Relaxed surfaces of Sr2Pt2Al (P3121)

Miller indices refer to the conventional cell with roughly a = 5.9 Å, c = 11.7 Å. A slab's termination, or an adsorbate's site, needn't be the most stable one. Unless it was free, the lattice is the bulk crystal's, which may come from another functional.

A (10-10) slab (6 Al, 12 Pt and 12 Sr atoms), relaxed in r2SCAN:
30
Lattice="5.941 0 0 0 11.7061 0 0 0 25.6525" pbc="T T F"
Sr 5.365 6.571 7.789
Sr 1.194 2.835 8.282
Pt 4.013 4.007 8.875
Sr 5.366 10.612 9.138
Pt 2.344 0.132 9.427
Al 2.568 5.896 9.631
Pt 1.03 7.801 10.224
Pt 4.081 7.822 10.232
Al 3.759 1.977 10.289
Al 2.544 9.753 10.743
Sr 5.486 5.073 11.189
Pt 2.389 3.921 11.315
Sr 0.942 1.177 11.881
Pt 3.974 11.669 11.873
Sr 5.443 8.944 12.746
Sr 2.473 6.664 12.906
Sr 3.913 2.725 13.771
Pt 1.003 3.939 13.78
Pt 5.359 11.687 14.337
Sr 2.515 10.535 14.463
Al 5.514 5.856 14.909
Al 0.788 1.925 15.364
Pt 1.11 7.787 15.421
Pt 4.001 7.808 15.428
Al 5.539 9.712 16.021
Pt 5.314 3.77 16.226
Sr 2.395 4.996 16.515
Pt 1.043 11.601 16.777
Sr 4.164 1.067 17.37
Sr 2.394 9.038 17.863

A (10-12) slab (9 Al, 18 Pt and 18 Sr atoms), relaxed in r2SCAN:
45
Lattice="5.941 0 0 0 15.586 0 0 0 26.8437" pbc="T T F"
Pt 5.261 2.479 8.087
Sr 2.462 3.478 8.086
Al 5.465 4.915 8.053
Sr 5.266 8.378 8.338
Sr 0.977 15.563 8.599
Pt 3.87 0.642 9.573
Pt 1.17 6.015 9.558
Al 3.884 13.717 9.599
Pt 3.914 6.01 9.653
Pt 4.133 11.243 9.853
Sr 1.069 11.962 10.221
Sr 5.449 3.353 10.828
Sr 2.474 8.611 10.79
Al 5.571 6.909 11.369
Pt 5.463 9.425 11.401
Al 2.555 1.477 11.545
Pt 2.37 14.511 11.472
Sr 5.461 15.47 12.178
Sr 2.46 5.066 12.293
Sr 3.986 12.054 12.691
Pt 1.104 2.465 13.422
Pt 4.015 2.465 13.422
Pt 0.982 7.682 13.43
Al 0.831 10.257 13.422
Pt 0.982 12.833 13.414
Sr 3.986 8.461 14.153
Sr 2.46 15.448 14.55
Sr 5.461 5.044 14.665
Al 2.555 3.452 15.299
Pt 2.37 6.004 15.372
Pt 5.463 11.09 15.442
Al 5.571 13.606 15.475
Sr 5.449 1.576 16.015
Sr 2.474 11.904 16.053
Sr 1.069 8.553 16.623
Pt 4.133 9.272 16.991
Al 3.884 6.798 17.244
Pt 3.914 14.504 17.191
Pt 3.87 4.287 17.27
Pt 1.17 14.5 17.286
Sr 0.977 4.952 18.244
Sr 5.266 12.137 18.505
Al 5.465 0.014 18.79
Sr 2.462 1.451 18.758
Pt 5.261 2.45 18.757

A (10-14) slab (15 Al, 30 Pt and 30 Sr atoms), relaxed in r2SCAN:
75
Lattice="5.941 0 0 0 23.6767 0 0 0 27.3361" pbc="T T F"
Sr 5.537 19.452 7.895
Sr 5.454 15.378 8.111
Sr 3.864 2.941 8.322
Al 2.637 17.683 8.31
Pt 1.09 22.23 8.293
Sr 5.453 10.31 8.546
Pt 2.302 5.493 8.562
Al 0.82 0.957 8.748
Pt 1.203 12.878 8.755
Sr 3.984 22.743 8.756
Pt 3.918 12.88 8.885
Sr 5.407 6.282 8.982
Pt 2.5 20.015 9.041
Al 2.509 7.893 9.15
Pt 0.837 3.318 9.49
Pt 4.135 17.746 10.27
Sr 2.515 14.972 10.543
Al 5.618 13.223 10.635
Pt 5.26 1.077 10.78
Sr 2.455 11.118 10.801
Pt 0.95 8.4 11.045
Pt 4.106 8.41 10.998
Al 3.816 20.162 11.168
Sr 0.951 22.052 11.156
Sr 1.061 18.304 11.292
Sr 2.429 5.516 11.438
Pt 5.449 15.602 11.48
Al 5.454 3.491 11.605
Sr 2.428 1.772 11.737
Pt 3.89 22.574 12.075
Pt 0.985 13.296 12.816
Al 2.551 8.69 13.048
Sr 5.44 10.473 13.023
Sr 5.391 6.694 13.342
Pt 2.441 20.293 13.357
Sr 3.997 17.581 13.531
Pt 1.009 3.858 13.668
Pt 4.006 3.858 13.668
Al 0.842 15.697 13.668
Sr 3.997 13.813 13.805
Sr 5.391 1.023 13.994
Pt 2.441 11.101 13.979
Sr 5.44 20.92 14.313
Al 2.551 22.704 14.288
Pt 0.985 18.097 14.52
Pt 3.89 8.82 15.261
Sr 2.428 5.945 15.599
Al 5.454 4.226 15.731
Sr 2.429 2.201 15.898
Pt 5.449 15.791 15.856
Sr 1.061 13.09 16.044
Sr 0.951 9.341 16.18
Al 3.816 11.232 16.168
Pt 0.95 22.994 16.291
Pt 4.106 22.983 16.338
Sr 2.455 20.276 16.535
Pt 5.26 6.64 16.556
Al 5.618 18.171 16.701
Sr 2.515 16.422 16.793
Pt 4.135 13.648 17.067
Pt 0.837 4.399 17.847
Al 2.509 23.501 18.186
Pt 2.5 11.378 18.295
Sr 5.407 1.435 18.354
Pt 3.918 18.514 18.451
Al 0.82 6.76 18.588
Sr 3.984 8.651 18.58
Pt 1.203 18.515 18.581
Pt 2.302 2.224 18.774
Sr 5.453 21.084 18.79
Sr 3.864 4.776 19.014
Pt 1.09 9.164 19.043
Al 2.637 13.71 19.026
Sr 5.454 16.016 19.225
Sr 5.537 11.941 19.441

A (11-23) slab (15 Al, 30 Pt and 30 Sr atoms), relaxed in r2SCAN with the first 27 atoms held:
75
Lattice="10.2902 0 0 5.1451 14.7122 0 0 0 26.9912" pbc="T T F"
Al 10.29 7.287 11.566
Pt 6.102 4.745 11.684
Pt 9.333 9.649 11.684
Sr 6.87 7.807 12.2
Sr 2.591 0.724 12.427
Sr 4.279 10.521 12.441
Pt 3.496 3.833 12.881
Pt 11.94 8.737 12.881
Al 9.611 1.296 12.993
Al 10.97 11.104 12.993
Pt 5.145 13.549 13.003
Pt 10.29 13.573 12.972
Sr 6.011 1.983 13.408
Sr 7.699 11.802 13.394
Sr 8.565 4.737 13.597
Al 5.145 5.487 13.929
Pt 11.247 2.946 14.048
Pt 4.188 7.85 14.048
Sr 12.016 6.007 14.564
Sr 9.424 8.722 14.805
Sr 12.882 13.637 14.791
Pt 8.641 2.034 15.245
Pt 6.794 6.938 15.245
Pt 5.145 11.773 15.335
Al 5.824 9.305 15.357
Pt 10.29 11.75 15.366
Al 9.611 14.209 15.357
Sr 2.452 4.493 7.456
Sr 14.45 14.288 7.69
Al 5.864 0.161 8.388
Pt 4.983 2.523 8.434
Al 9.598 4.918 8.414
Pt 10.38 2.555 8.514
Sr 2.595 0.855 8.647
Sr 5.907 5.557 8.555
Pt 3.46 7.451 8.621
Pt 12.189 12.727 8.558
Sr 8.586 8.32 8.852
Al 5.126 9.21 9.167
Pt 11.23 6.566 9.319
Pt 4.212 11.513 9.396
Sr 12.074 9.662 9.692
Sr 7.701 2.577 9.907
Sr 9.423 12.322 10.042
Pt 8.521 5.688 10.538
Pt 6.817 10.495 10.493
Pt 10.32 0.621 10.571
Al 5.885 12.892 10.601
Al 4.42 3.113 10.682
Pt 5.104 0.582 10.757
Sr 11.182 3.816 11.051
Sr 12.885 13.658 11.165
Sr 3.41 6.518 11.311
Sr 0.887 0.179 15.7
Sr 3.417 2.909 15.885
Sr 12.891 10.022 15.914
Al 10.258 3.664 16.34
Pt 6.217 1.076 16.441
Pt 9.25 6.039 16.38
Sr 6.883 4.195 17.01
Sr 7.686 11.759 17.275
Sr 4.197 6.975 17.383
Pt 10.263 9.785 17.358
Pt 11.899 5.109 17.496
Pt 3.508 0.187 17.563
Al 10.952 7.392 17.606
Pt 5.27 9.95 17.631
Al 4.572 12.414 17.719
Sr 7.803 8.144 18.249
Sr 11.01 12.947 18.228
Sr 8.662 0.952 18.311
Pt 4.028 4.087 18.442
Al 5.089 1.854 18.506
Pt 6.176 14.153 18.463
Sr 1.881 2.38 19.35

A (11-22) slab (12 Al, 24 Pt and 24 Sr atoms), relaxed in r2SCAN with the first 27 atoms held:
60
Lattice="10.2902 0 0 0 13.1274 0 0 0 25.1127" pbc="T T F"
Sr 7.737 3.388 10.462
Pt 9.333 10.689 10.773
Al 4.466 4.052 10.916
Sr 3.42 7.546 10.89
Al 0 8.344 11.082
Sr 0.866 4.803 11.2
Pt 0 1.653 11.333
Pt 5.145 1.635 11.368
Sr 4.279 11.683 11.361
Sr 6.87 8.97 11.613
Pt 6.102 5.865 11.656
Al 0.679 12.356 11.799
Pt 1.649 10.008 12.115
Sr 7.699 13.115 12.068
Pt 3.496 5.184 12.998
Sr 2.591 2.043 13.111
Pt 4.188 9.344 13.422
Sr 8.565 6.202 13.539
Al 9.611 2.708 13.565
Al 5.145 7 13.731
Sr 6.011 3.459 13.849
Pt 0 0.291 14.017
Pt 5.145 0.308 13.982
Sr 9.424 10.339 14.01
Pt 0.957 4.52 14.305
Sr 1.725 7.625 14.262
Al 5.824 11.012 14.448
Sr 2.462 4.836 7.573
Pt 3.443 7.954 8.108
Sr 8.606 8.904 8.216
Al 9.577 5.42 8.436
Sr 5.944 6.061 8.427
Pt 4.278 12.004 8.397
Al 5.158 9.715 8.453
Sr 9.159 0.16 8.604
Pt 5.009 3.064 8.812
Sr 1.772 10.364 8.878
Pt 0.062 3.133 8.958
Pt 0.929 7.224 8.992
Al 5.83 0.604 9.178
Sr 2.599 1.358 9.23
Pt 6.899 11.282 9.478
Pt 8.519 6.589 10.365
Pt 6.702 8.603 14.896
Sr 2.594 11.815 14.882
Pt 8.722 3.836 15.627
Sr 7.67 0.66 15.887
Pt 9.121 7.991 16.063
Al 4.533 1.372 16.196
Sr 3.455 4.866 16.296
Al 0.02 5.662 16.342
Pt 10.221 11.88 16.316
Sr 0.725 1.99 16.629
Pt 5.234 12.047 16.571
Pt 6.183 3.174 16.66
Sr 4.205 9.021 16.804
Al 0.6 9.587 16.969
Pt 1.577 7.369 17.125
Sr 7.141 6.037 17.206
Sr 7.758 10.41 17.524

A (01-11) slab (9 Al, 18 Pt and 18 Sr atoms), relaxed in r2SCAN with the first 19 atoms held:
45
Lattice="5.941 0 0 -2.9705 12.7869 0 0 0 29.1656" pbc="T T F"
Sr 5.445 0.581 12.02
Sr 2.492 9.117 12.045
Pt -0.552 3.755 12.41
Al 0.784 5.927 12.501
Pt -0.552 8.098 12.592
Sr 2.492 2.737 12.957
Sr -0.496 11.272 12.982
Sr 3.945 5.89 14.402
Al -0.392 2.628 14.693
Pt 0.952 4.804 14.796
Pt 1.105 0.568 14.856
Pt 4.037 0.568 14.856
Pt -2.018 9.119 14.916
Al 2.578 11.296 15.019
Sr 0.974 8.033 15.311
Sr 2.474 2.651 16.73
Sr -0.478 11.187 16.755
Pt 2.418 5.826 17.12
Al 3.755 7.997 17.211
Pt 2.348 1.719 7.936
Sr 5.331 0.571 8.028
Al 3.509 3.862 7.999
Pt 2.241 5.938 8.288
Sr 2.498 9.022 8.266
Sr 0.84 3.757 9.587
Al 2.561 0.387 9.932
Pt -1.95 11.198 10.098
Pt 1.172 11.227 10.098
Pt 3.97 2.684 10.211
Pt 0.944 7.127 10.308
Al -0.377 9.262 10.286
Sr 4.028 6.012 10.51
Pt 2.469 10.167 17.352
Sr 5.483 0.605 17.705
Sr -0.46 4.814 17.673
Sr 1.132 7.941 19.329
Al 2.569 4.712 19.436
Pt 3.999 6.85 19.393
Pt 1.033 11.374 19.424
Pt 1.068 2.663 19.631
Pt 4.054 2.678 19.61
Al 2.569 0.633 19.713
Sr -1.81 10.096 20.131
Sr 5.346 0.647 21.445
Sr -0.583 4.833 21.363

A (20-23) slab (15 Al, 30 Pt and 30 Sr atoms), relaxed in r2SCAN with the first 32 atoms held:
75
Lattice="5.941 0 0 2.9705 28.0425 0 0 0 27.2732" pbc="T T F"
Pt 4.037 16.289 11.489
Pt 7.046 16.289 11.489
Sr 6.915 10.186 11.562
Al 8.519 27.639 11.996
Sr 5.445 3.24 12.108
Pt 3.923 11.107 12.26
Sr 2.492 19.061 12.279
Pt 8.359 25.11 12.288
Al 3.755 8.57 12.563
Pt 5.389 20.073 12.838
Sr 5.463 26.122 12.846
Pt 3.923 6.033 12.866
Sr 5.445 13.9 13.018
Al 5.549 17.544 13.13
Pt 1.105 0.852 13.637
Pt 4.037 0.852 13.637
Sr 0.974 6.954 13.564
Sr 3.945 22.791 13.709
Al 2.578 12.202 14.143
Sr 2.474 15.846 14.255
Sr 2.492 3.624 14.427
Pt 2.418 9.672 14.436
Pt 6.893 23.712 14.407
Al 6.725 21.175 14.711
Pt 5.389 4.636 14.985
Sr 5.463 10.685 14.994
Pt 6.893 18.639 15.014
Sr 8.416 26.505 15.166
Al 5.549 2.107 15.278
Sr 3.945 19.559 15.712
Pt 4.075 13.457 15.784
Pt 7.007 13.457 15.784
Sr 2.319 5.967 7.76
Al 2.498 2.475 7.952
Sr 5.439 1.064 8.191
Pt 2.296 0.068 8.347
Pt 1.161 8.653 8.909
Sr 4.081 9.935 9.037
Pt 4.142 3.777 9.289
Sr 6.927 25.739 9.27
Pt 0.954 3.787 9.38
Sr 5.292 18.516 9.918
Al 5.481 14.995 9.995
Sr 5.441 6.536 10.145
Pt 3.875 26.538 10.127
Sr 2.467 13.64 10.343
Pt 5.258 12.586 10.384
Al 3.882 24.058 10.495
Pt 2.547 7.412 10.726
Sr 2.495 1.326 10.92
Al 2.603 4.913 10.958
Pt 4.095 21.627 11.015
Sr 6.989 22.383 11.339
Sr 4.02 7.358 15.937
Sr 2.491 0.371 16.347
Pt 1.13 8.112 16.258
Al 5.555 24.798 16.328
Pt 5.442 22.304 16.61
Al 0.906 5.684 16.784
Sr 5.509 16.108 16.971
Pt 0.904 3.206 17.141
Pt 2.443 17.231 17.087
Sr 8.375 23.179 17.117
Al 2.56 14.736 17.283
Sr 2.34 11.247 17.358
Pt 3.901 25.936 17.893
Sr 3.955 3.998 18.008
Pt 7.1 25.945 17.989
Sr 6.873 19.847 18.228
Pt 4.035 20.841 18.411
Al 3.768 18.454 18.759
Pt 2.283 1.625 18.919
Sr 5.43 0.628 19.086
Al 5.454 27.262 19.307
Sr 5.242 23.791 19.524

A (10-13) slab (12 Al, 24 Pt and 24 Sr atoms), relaxed in r2SCAN with the first 23 atoms held:
60
Lattice="5.941 0 0 2.9705 19.3722 0 0 0 27.9053" pbc="T T F"
Pt 5.389 8.669 12.035
Sr 2.474 13.128 12.104
Pt 3.923 1.66 12.453
Sr 0.974 6.01 12.604
Al 5.549 11.152 12.6
Sr 2.492 9.438 12.898
Al 3.755 4.153 13.011
Sr 5.463 18.24 13.124
Sr 0.974 2.296 13.418
Al 2.578 16.527 13.421
Pt 3.923 6.646 13.569
Sr 5.445 14.551 13.918
Pt 8.359 19.009 13.987
Pt 4.037 11.79 14.565
Pt 7.046 11.79 14.565
Pt 2.418 4.57 15.144
Sr 5.445 9.028 15.213
Pt 3.923 16.933 15.562
Sr 3.945 1.911 15.713
Al 2.578 7.052 15.709
Sr 5.463 5.339 16.007
Al 0.784 0.054 16.12
Sr 2.492 14.141 16.233
Sr 2.332 3.141 7.652
Pt 4.133 0.77 8.495
Pt 0.892 0.764 8.627
Sr 5.447 17.528 8.673
Pt 2.346 12.769 9.267
Sr 3.929 10.208 9.361
Sr 5.451 13.613 9.634
Al 2.54 15.228 9.591
Pt 1.151 5.797 9.679
Al 6.849 8.259 9.982
Sr 5.438 3.016 10.085
Sr 4.028 6.425 10.23
Al 2.604 1.272 10.331
Pt 6.841 10.708 10.475
Sr 8.384 18.615 10.8
Pt 2.466 3.736 10.856
Pt 6.935 15.948 11.436
Pt 4.118 15.961 11.387
Sr 6.889 17.561 16.407
Al 5.517 12.413 16.555
Pt 1.083 2.566 16.661
Sr 2.486 10.458 16.965
Pt 5.313 14.905 17.102
Pt 6.911 7.668 17.581
Pt 4.134 7.672 17.652
Pt 5.421 0.455 18.211
Sr 2.445 5.081 18.459
Al 5.522 2.863 18.595
Pt 6.811 12.837 18.65
Sr 3.98 17.139 18.864
Al 6.795 15.27 19.112
Sr 2.5 1.148 19.257
Pt 7.022 17.717 19.268
Al 2.497 8.427 19.377
Sr 5.437 9.796 19.652
Pt 2.276 10.805 19.828
Sr 3.933 13.309 19.752
